Relaxed point defects in SiAs (P63/mmc)

Each is one defect in a periodic cell, named by the atoms that it adds and removes. Nearby atoms may have rearranged, and its site needn't be the most stable one. Unless it was free, the lattice is the bulk crystal's, which may come from another functional.

One interstitial H atom (As28HSi28, charge +1), loosely relaxed in r2SCAN+rVV10:
57
Lattice="7.3213 6.3404 0 -1.8303 9.5106 0 0 0 15.8118" pbc="T T T"
As 3.686 4.245 1.689
As 0.026 4.251 1.678
As 1.856 7.415 1.69
As 5.513 7.413 1.679
As 0.03 10.582 1.678
As 3.687 10.586 1.69
As 5.518 13.755 1.689
Si 0.013 2.136 2.748
Si 1.841 5.305 2.77
Si 5.504 5.307 2.768
Si 0.012 8.478 2.77
Si 3.674 8.476 2.77
Si 1.841 11.646 2.769
Si 5.505 11.646 2.77
Si 0.014 2.136 5.094
Si 1.845 5.307 5.122
Si 5.505 5.303 5.12
Si 0.012 8.473 5.121
Si 3.671 8.477 5.121
Si 1.843 11.649 5.121
Si 5.5 11.646 5.121
As 0.026 4.237 6.194
As 3.688 4.246 6.207
As 1.857 7.415 6.208
As 5.525 7.419 6.191
As 0.019 10.589 6.194
As 3.684 10.585 6.207
As 5.517 13.754 6.207
H 0.013 2.11 8.478
As 1.862 5.291 9.558
As 5.488 5.267 9.569
As 0.005 8.442 9.56
As 3.663 8.476 9.559
As 1.863 11.63 9.564
As 5.489 11.647 9.571
As 0.011 2.117 10.002
Si 3.678 4.214 10.692
Si 0.027 4.381 10.725
Si 5.384 7.32 10.727
Si 1.86 7.399 10.664
Si 0.154 10.49 10.722
Si 3.696 10.569 10.691
Si 5.51 13.749 10.693
Si 3.684 4.217 13.045
Si 1.859 7.395 13.024
Si 3.689 10.566 13.043
Si 5.512 13.741 13.045
Si 0.026 4.251 13.073
Si 5.492 7.383 13.073
Si 0.046 10.549 13.069
As 0.012 2.114 14.1
As 1.855 5.298 14.136
As 5.497 5.276 14.145
As 0.017 8.437 14.134
As 3.657 8.461 14.137
As 1.852 11.625 14.142
As 5.493 11.635 14.142

One interstitial H atom (As28HSi28, charge -1), loosely relaxed in r2SCAN+rVV10:
57
Lattice="7.3213 6.3404 0 -1.8303 9.5106 0 0 0 15.8118" pbc="T T T"
As 0.004 4.236 1.689
As 3.663 4.232 1.689
As 1.834 7.402 1.688
As 5.495 7.404 1.691
As 0.006 10.569 1.687
As 3.665 10.572 1.689
As 5.497 13.746 1.688
Si -0.007 2.124 2.776
Si 1.821 5.295 2.781
Si 5.481 5.293 2.778
Si -0.007 8.462 2.782
Si 3.649 8.463 2.781
Si 1.821 11.632 2.778
Si 5.481 11.637 2.779
Si -0.009 2.126 5.125
Si 1.824 5.293 5.129
Si 5.482 5.295 5.128
Si -0.005 8.462 5.131
Si 3.654 8.466 5.133
Si 1.825 11.635 5.128
Si 5.481 11.633 5.129
As 0.006 4.235 6.216
As 3.668 4.232 6.22
As 1.84 7.401 6.222
As 5.499 7.404 6.218
As 0.006 10.576 6.213
As 3.666 10.574 6.226
As 5.496 13.743 6.216
As 0.001 2.147 9.546
As 1.81 5.292 9.594
As 5.445 5.281 9.559
As 0 8.452 9.587
As 1.844 11.601 9.572
As 5.47 11.62 9.587
As 3.763 8.387 9.664
Si 3.653 4.209 10.65
Si 1.877 7.419 10.649
Si 3.669 10.516 10.65
Si -0.013 10.574 10.634
Si 5.465 13.749 10.637
Si -0.01 4.226 10.657
Si 5.781 7.236 10.84
H 7.115 6.507 11.57
Si -0.039 4.237 13.013
Si 3.629 4.235 13.002
Si 1.801 7.412 12.995
Si -0.058 10.575 12.974
Si 3.625 10.585 13
Si 5.437 13.774 12.974
Si 5.432 7.425 13.111
As -0.025 2.143 14.13
As 1.788 5.3 14.081
As 5.433 5.277 14.124
As -0.057 8.469 14.058
As 3.568 8.5 14.132
As 1.773 11.638 14.078
As 5.439 11.66 14.078

One interstitial H atom (As28HSi28, atomic moments summing to 0.5 μB), relaxed in r2SCAN+rVV10:
57
Lattice="7.3213 6.3404 0 -1.8303 9.5106 0 0 0 15.8118" pbc="T T T"
As 0.004 4.237 1.683
As 3.665 4.233 1.682
As 1.833 7.404 1.687
As 5.496 7.405 1.684
As 0.004 10.574 1.684
As 3.665 10.579 1.683
As 5.495 13.746 1.684
Si -0.009 2.128 2.768
Si 1.823 5.294 2.77
Si 5.481 5.296 2.77
Si -0.011 8.466 2.773
Si 3.652 8.467 2.769
Si 1.82 11.636 2.77
Si 5.482 11.637 2.772
Si -0.009 2.128 5.117
Si 1.822 5.299 5.121
Si 5.482 5.297 5.12
Si -0.006 8.464 5.124
Si 3.653 8.464 5.119
Si 1.824 11.636 5.122
Si 5.481 11.638 5.123
As 0.006 4.237 6.205
As 3.665 4.235 6.206
As 1.84 7.406 6.215
As 5.498 7.406 6.205
As 0.005 10.576 6.203
As 3.667 10.57 6.211
As 5.496 13.748 6.207
As 0.018 2.143 9.525
As 5.457 5.261 9.528
As 1.817 5.277 9.595
As -0.004 8.457 9.57
As 1.849 11.604 9.578
As 5.487 11.607 9.595
As 3.76 8.381 9.746
Si 0 10.575 10.631
Si 5.471 13.737 10.63
Si 0.003 4.216 10.668
Si 3.665 4.21 10.658
Si 1.841 7.397 10.664
Si 3.676 10.543 10.669
Si 5.801 7.216 10.804
H 7.032 6.529 11.612
Si -0.035 4.237 13.019
Si 3.626 4.231 13.011
Si 1.79 7.414 13.022
Si -0.051 10.58 12.986
Si 3.626 10.586 13.031
Si 5.444 13.772 12.983
Si 5.436 7.423 13.123
As -0.028 2.141 14.134
As 1.787 5.299 14.091
As 5.436 5.277 14.118
As -0.064 8.478 14.077
As 3.574 8.493 14.129
As 1.769 11.637 14.094
As 5.446 11.66 14.087
